Relaxed structures: P4132 Ta3Al2C(100) on Immm Rb2PtS2(001)

1 cell of Ta3Al2C(100) on 2 of Rb2PtS2(001), with [001] along [010]; the film is strained by +3.4% and +3.1% in the plane and −2.1% along its normal. The learned potential PET-MAD placed the film on the substrate, for up to three pairs of terminations. DFT then relaxed up to 6 Å on each side of the interface, with the rest of the substrate held and the rest of the film rigid, and the same atoms of each slab alone.

The interface (14 Al, 7 C, 10 Pt, 20 Rb, 20 S and 21 Ta atoms), relaxed in r2SCAN+rVV10:
92
Lattice="0 7.2623 0 -7.283 0 0 0 0 50.4" pbc="T T F"
Rb -5.463 3.635 7.3
Rb -1.821 3.635 7.3
Pt -5.469 0.001 8.963
Pt -1.827 0.001 8.963
S -3.646 1.522 8.961
S -0.005 1.522 8.961
S -3.649 5.741 8.961
S -0.008 5.741 8.961
Rb -5.469 3.631 10.918
Rb -1.827 3.631 10.918
Rb -7.282 7.261 11.997
Rb -3.64 7.261 11.997
S -5.462 2.104 13.896
S -1.821 2.104 13.896
Pt -3.642 3.631 13.896
Pt 0 3.631 13.896
S -5.462 5.158 13.896
S -1.821 5.158 13.896
Rb -3.642 0 15.774
Rb 0 0 15.774
Rb -5.462 3.631 16.915
Rb -1.821 3.631 16.915
Pt -5.462 0 18.792
Pt -1.821 0 18.792
S -3.642 1.527 18.792
S 0 1.527 18.792
S -3.642 5.736 18.792
S 0 5.736 18.792
Rb -5.462 3.631 20.67
Rb -1.821 3.631 20.67
Rb -3.642 0 21.811
Rb 0 0 21.811
S -5.462 2.104 23.688
S -1.821 2.104 23.688
Pt -3.642 3.631 23.688
Pt 0 3.631 23.688
S -5.462 5.158 23.688
S -1.821 5.158 23.688
Rb -0.009 7.24 25.39
Rb -3.702 0.103 26.09
Rb -1.95 3.493 26.528
Rb -5.398 3.778 26.726
S -7.242 1.572 28.025
S -3.718 1.869 28.867
S -3.776 5.857 29.005
Rb -1.517 4.057 29.593
Pt -5.503 0.511 29.679
Pt -1.827 0.796 29.707
Rb -5.687 3.837 30.191
S -0.134 6.733 30.553
Ta -3.386 6.732 31.402
Al -5.782 0.825 32.028
Ta -1.321 1.667 32.112
C -0.947 3.632 32.477
Al -3.201 4.089 32.748
Ta -0.7 5.68 32.734
C -2.025 0.022 33.23
Ta -6.336 3.137 33.496
Al -5.208 5.864 33.576
Ta -3.692 1.295 33.783
Ta -0.143 0.646 34.493
Al -1.58 3.296 34.617
C -5.542 1.816 34.972
Ta -2.586 6.092 34.972
Al -7.037 5.147 35.366
Ta -4.331 3.687 35.518
Ta -5.026 0.057 36.155
Al -2.36 1.47 36.347
Ta -6.846 2.527 36.684
C -3.838 5.484 36.703
Al -0.564 6.949 37.084
Ta -1.991 4.283 37.278
Ta -5.631 4.946 37.881
Al -4.212 2.281 38.05
C -0.174 3.735 38.446
Ta -3.19 6.732 38.428
Al -6.008 0.477 38.818
Ta -1.373 1.902 39.011
Ta -0.716 5.546 39.621
Al -3.375 4.081 39.803
C -1.945 0.114 40.16
Ta -6.184 3.122 40.165
Al -5.172 5.866 40.545
Ta -3.781 1.323 40.649
Ta -0.122 0.72 41.349
Al -1.565 3.334 41.637
Ta -2.617 6.071 41.696
C -5.635 1.893 41.94
Ta -4.385 3.532 42.358
Al -6.956 5.342 42.355
Ta -4.902 0.128 42.855
Al -2.411 1.255 43.141

The strained slab of P4132 Ta3Al2C(100) alone (14 Al, 7 C and 21 Ta atoms), relaxed in r2SCAN+rVV10:
42
Lattice="0 7.2623 0 -7.283 0 0 0 0 25.6" pbc="T T F"
Ta -3.267 6.742 7.157
Al -5.992 0.56 7.28
Ta -1.277 1.672 7.436
C -0.935 3.654 7.667
Al -3.166 4.055 7.949
Ta -0.731 5.668 7.983
C -1.964 0.078 8.639
Ta -6.316 3.073 8.696
Al -5.186 5.789 8.854
Ta -3.749 1.347 9.069
Ta -0.2 0.649 9.81
Al -1.583 3.312 9.886
C -5.597 1.816 10.253
Ta -2.607 6.075 10.295
Al -7.052 5.128 10.633
Ta -4.357 3.679 10.813
Ta -5.045 0.074 11.451
Al -2.385 1.477 11.649
Ta -6.862 2.518 11.989
C -3.874 5.477 12.011
Al -0.587 6.944 12.379
Ta -2.015 4.279 12.573
Ta -5.654 4.942 13.176
Al -4.235 2.276 13.345
C -0.197 3.73 13.741
Ta -3.213 6.727 13.723
Al -6.031 0.473 14.113
Ta -1.396 1.897 14.306
Ta -0.739 5.541 14.916
Al -3.398 4.077 15.098
C -1.968 0.11 15.455
Ta -6.207 3.117 15.46
Al -5.196 5.862 15.84
Ta -3.804 1.319 15.944
Ta -0.145 0.715 16.644
Al -1.589 3.329 16.931
Ta -2.64 6.067 16.991
C -5.658 1.888 17.235
Ta -4.408 3.528 17.653
Al -6.979 5.338 17.65
Ta -4.926 0.124 18.15
Al -2.434 1.251 18.436

The interface (14 Al, 7 C, 10 Pt, 20 Rb, 20 S and 21 Ta atoms), relaxed in r2SCAN+rVV10:
92
Lattice="0 7.2623 0 -7.283 0 0 0 0 50.4" pbc="T T F"
Rb -5.463 3.635 7.35
Rb -1.821 3.635 7.35
Pt -5.469 0.001 9.013
Pt -1.827 0.001 9.013
S -3.646 1.522 9.011
S -0.005 1.522 9.011
S -3.649 5.741 9.011
S -0.008 5.741 9.011
Rb -5.469 3.631 10.968
Rb -1.827 3.631 10.968
Rb -7.282 7.261 12.047
Rb -3.64 7.261 12.047
S -5.462 2.104 13.947
S -1.821 2.104 13.947
Pt -3.642 3.631 13.947
Pt 0 3.631 13.947
S -5.462 5.158 13.947
S -1.821 5.158 13.947
Rb -3.642 0 15.824
Rb 0 0 15.824
Rb -5.462 3.631 16.965
Rb -1.821 3.631 16.965
Pt -5.462 0 18.842
Pt -1.821 0 18.842
S -3.642 1.527 18.842
S 0 1.527 18.842
S -3.642 5.736 18.842
S 0 5.736 18.842
Rb -5.462 3.631 20.72
Rb -1.821 3.631 20.72
Rb -3.642 0 21.861
Rb 0 0 21.861
S -5.462 2.104 23.738
S -1.821 2.104 23.738
Pt -3.642 3.631 23.738
Pt 0 3.631 23.738
S -5.462 5.158 23.738
S -1.821 5.158 23.738
Rb -3.671 0.008 25.495
Rb -0.011 7.218 25.821
Rb -1.739 3.573 26.679
Rb -5.518 3.451 26.77
S -3.571 5.592 28.062
S -7.273 5.56 28.513
Pt -5.363 6.904 29.001
S -6.809 1.412 29.468
Pt -1.755 6.436 29.795
S -3.569 0.597 30.086
Rb -1.953 3.088 30.082
Rb -5.165 3.94 30.105
Ta -7.029 0.633 31.829
Al -0.874 5.425 31.867
Ta -3.296 0.084 32.427
Al -4.876 2.638 32.844
C -1.534 1.295 32.859
Ta -5.725 5.6 33.227
Al -2.979 4.581 33.33
Ta -0.304 2.995 33.557
Ta -0.943 6.823 34.276
Al -5.605 0.838 34.393
Ta -2.762 1.92 34.68
C -7.069 4.922 34.704
Al -3.738 6.392 35.119
Ta -5.225 3.694 35.332
Ta -1.53 4.348 35.895
Al -0.117 1.716 36.102
C -3.364 3.16 36.446
Ta -6.384 6.179 36.47
Al -1.931 7.19 36.856
Ta -4.581 1.336 37.048
Ta -3.924 4.973 37.643
Al -6.594 3.547 37.838
Ta -2.115 2.547 38.203
C -5.147 6.787 38.206
Al -1.107 5.34 38.553
Ta -6.978 0.731 38.751
Ta -3.325 0.055 39.396
Al -4.782 2.744 39.549
C -1.492 1.287 39.919
Ta -5.759 5.534 39.896
Al -2.975 4.577 40.3
Ta -0.26 3.096 40.425
Ta -0.961 6.747 41.103
Al -5.498 0.924 41.312
Ta -2.749 2.017 41.514
C -7.025 4.916 41.52
Al -3.687 6.208 42.219
Ta -5.353 3.701 42.263
C -3.303 3.909 42.51
Ta -1.282 4.214 42.795
Al -0.244 1.633 42.971
Ta -6.412 6.194 43.059

The strained slab of P4132 Ta3Al2C(100) alone (14 Al, 7 C and 21 Ta atoms), relaxed in r2SCAN+rVV10:
42
Lattice="0 7.2623 0 -7.283 0 0 0 0 25.6" pbc="T T F"
Al -0.912 5.356 7.135
Ta -7.03 0.493 7.444
Ta -3.215 0.026 7.928
Al -4.944 2.535 7.955
C -1.543 1.257 8.29
Al -2.971 4.479 8.644
Ta -5.732 5.505 8.585
Ta -0.317 2.967 8.964
Ta -0.933 6.739 9.683
Al -5.545 0.805 9.763
Ta -2.757 1.835 10.091
C -7.053 4.871 10.097
Al -3.731 6.294 10.49
Ta -5.211 3.612 10.652
Ta -1.531 4.273 11.286
Al -0.103 1.649 11.484
C -3.365 3.104 11.83
Ta -6.372 6.098 11.858
Al -1.928 7.129 12.252
Ta -4.577 1.279 12.418
Ta -3.916 4.91 13.02
Al -6.587 3.484 13.215
Ta -2.108 2.484 13.58
C -5.14 6.725 13.582
Al -1.099 5.278 13.929
Ta -6.97 0.668 14.128
Ta -3.317 7.254 14.773
Al -4.774 2.681 14.926
C -1.485 1.224 15.296
Ta -5.751 5.471 15.272
Al -2.967 4.514 15.677
Ta -0.253 3.033 15.802
Ta -0.953 6.684 16.48
Al -5.491 0.861 16.689
Ta -2.741 1.954 16.891
C -7.017 4.853 16.897
Ta -5.345 3.638 17.64
Al -3.679 6.145 17.595
C -3.296 3.846 17.887
Ta -1.274 4.151 18.172
Al -0.237 1.57 18.348
Ta -6.405 6.131 18.436

The interface (14 Al, 7 C, 10 Pt, 20 Rb, 20 S and 21 Ta atoms), relaxed in r2SCAN+rVV10:
92
Lattice="0 7.2623 0 -7.283 0 0 0 0 50.4" pbc="T T F"
Rb -5.463 3.635 7.037
Rb -1.821 3.635 7.037
Pt -5.469 0.001 8.7
Pt -1.827 0.001 8.7
S -3.646 1.522 8.698
S -0.005 1.522 8.698
S -3.649 5.741 8.698
S -0.008 5.741 8.698
Rb -5.469 3.631 10.655
Rb -1.827 3.631 10.655
Rb -7.282 7.261 11.734
Rb -3.64 7.261 11.734
S -5.462 2.104 13.633
S -1.821 2.104 13.633
Pt -3.642 3.631 13.633
Pt 0 3.631 13.633
S -5.462 5.158 13.633
S -1.821 5.158 13.633
Rb -3.642 0 15.511
Rb 0 0 15.511
Rb -5.462 3.631 16.651
Rb -1.821 3.631 16.651
Pt -5.462 0 18.529
Pt -1.821 0 18.529
S -3.642 1.527 18.529
S 0 1.527 18.529
S -3.642 5.736 18.529
S 0 5.736 18.529
Rb -5.462 3.631 20.407
Rb -1.821 3.631 20.407
Rb -3.642 0 21.547
Rb 0 0 21.547
S -5.462 2.104 23.425
S -1.821 2.104 23.425
Pt -3.642 3.631 23.425
Pt 0 3.631 23.425
S -5.462 5.158 23.425
S -1.821 5.158 23.425
Rb -0.003 0.023 25.304
Rb -3.661 0.055 25.387
Rb -1.776 3.52 26.27
Rb -5.414 3.658 26.35
S -7.208 1.729 28.057
S -3.606 1.831 28.137
Pt -5.39 0.684 29.187
Pt -1.773 0.737 29.2
Rb -1.749 4.367 29.523
Rb -5.525 4.02 29.996
S -7.235 6.925 30.221
S -3.586 6.942 30.414
Ta -1.116 0.773 32.12
Al -2.684 3.366 32.468
C -6.825 1.952 32.687
Ta -3.597 6.122 32.814
Al -0.833 5.233 33.033
Ta -5.504 3.443 33.346
Ta -6.082 0.152 33.788
Al -3.499 1.472 34
C -4.965 5.485 34.287
Ta -0.732 2.519 34.462
Al -1.667 7.02 34.749
Ta -3.129 4.311 35.025
Ta -6.671 4.944 35.526
Al -5.287 2.281 35.778
C -1.274 3.811 36.131
Ta -4.302 6.765 36.103
Al -7.097 0.492 36.464
Ta -2.491 1.929 36.694
Ta -1.838 5.582 37.315
Al -4.513 4.136 37.489
C -3.066 0.114 37.857
Ta -0.034 3.136 37.854
Al -6.313 5.931 38.222
Ta -4.885 1.333 38.416
Ta -1.235 0.673 38.984
Al -2.686 3.364 39.215
C -6.649 1.882 39.582
Ta -3.685 6.141 39.588
Al -0.894 5.165 39.946
Ta -5.498 3.758 40.18
Ta -6.168 0.022 40.711
Al -3.468 1.531 40.919
Ta -0.67 2.468 41.204
C -4.956 5.444 41.407
Al -1.717 6.961 41.722
Ta -3.034 4.345 41.87
Ta -6.97 4.916 42.431
Al -5.112 2.399 42.795
Ta -4.356 6.872 42.752
C -1.26 3.638 42.976
Al -7.067 0.493 43.329
Ta -2.304 1.976 43.409

The strained slab of P4132 Ta3Al2C(100) alone (14 Al, 7 C and 21 Ta atoms), relaxed in r2SCAN+rVV10:
42
Lattice="0 7.2623 0 -7.283 0 0 0 0 25.6" pbc="T T F"
Ta -1.225 0.894 7.221
Al -2.682 3.45 7.257
C -6.851 1.934 7.645
Al -0.785 5.349 7.876
Ta -3.581 6.124 7.939
Ta -5.532 3.473 8.224
Ta -6.096 0.147 8.738
Al -3.5 1.516 8.909
C -5.003 5.469 9.254
Ta -0.726 2.534 9.416
Al -1.668 7.041 9.737
Ta -3.135 4.291 9.941
Ta -6.688 4.955 10.473
Al -5.295 2.299 10.699
Ta -4.306 6.778 11.031
C -1.296 3.832 11.078
Al -7.098 0.511 11.42
Ta -2.511 1.942 11.641
Ta -1.852 5.599 12.263
Al -4.529 4.151 12.433
C -3.082 0.129 12.8
Ta -0.05 3.151 12.798
Al -6.329 5.947 13.166
Ta -4.901 1.348 13.36
Ta -1.251 0.688 13.928
Al -2.702 3.379 14.159
C -6.665 1.897 14.525
Ta -3.701 6.156 14.531
Al -0.91 5.18 14.89
Ta -5.513 3.773 15.123
Ta -6.184 0.037 15.655
Al -3.484 1.546 15.862
Ta -0.686 2.483 16.148
C -4.972 5.46 16.351
Al -1.732 6.976 16.666
Ta -3.049 4.36 16.813
Ta -6.986 4.931 17.375
Al -5.128 2.415 17.739
Ta -4.372 6.888 17.696
C -1.275 3.653 17.92
Al -7.083 0.508 18.273
Ta -2.32 1.991 18.352
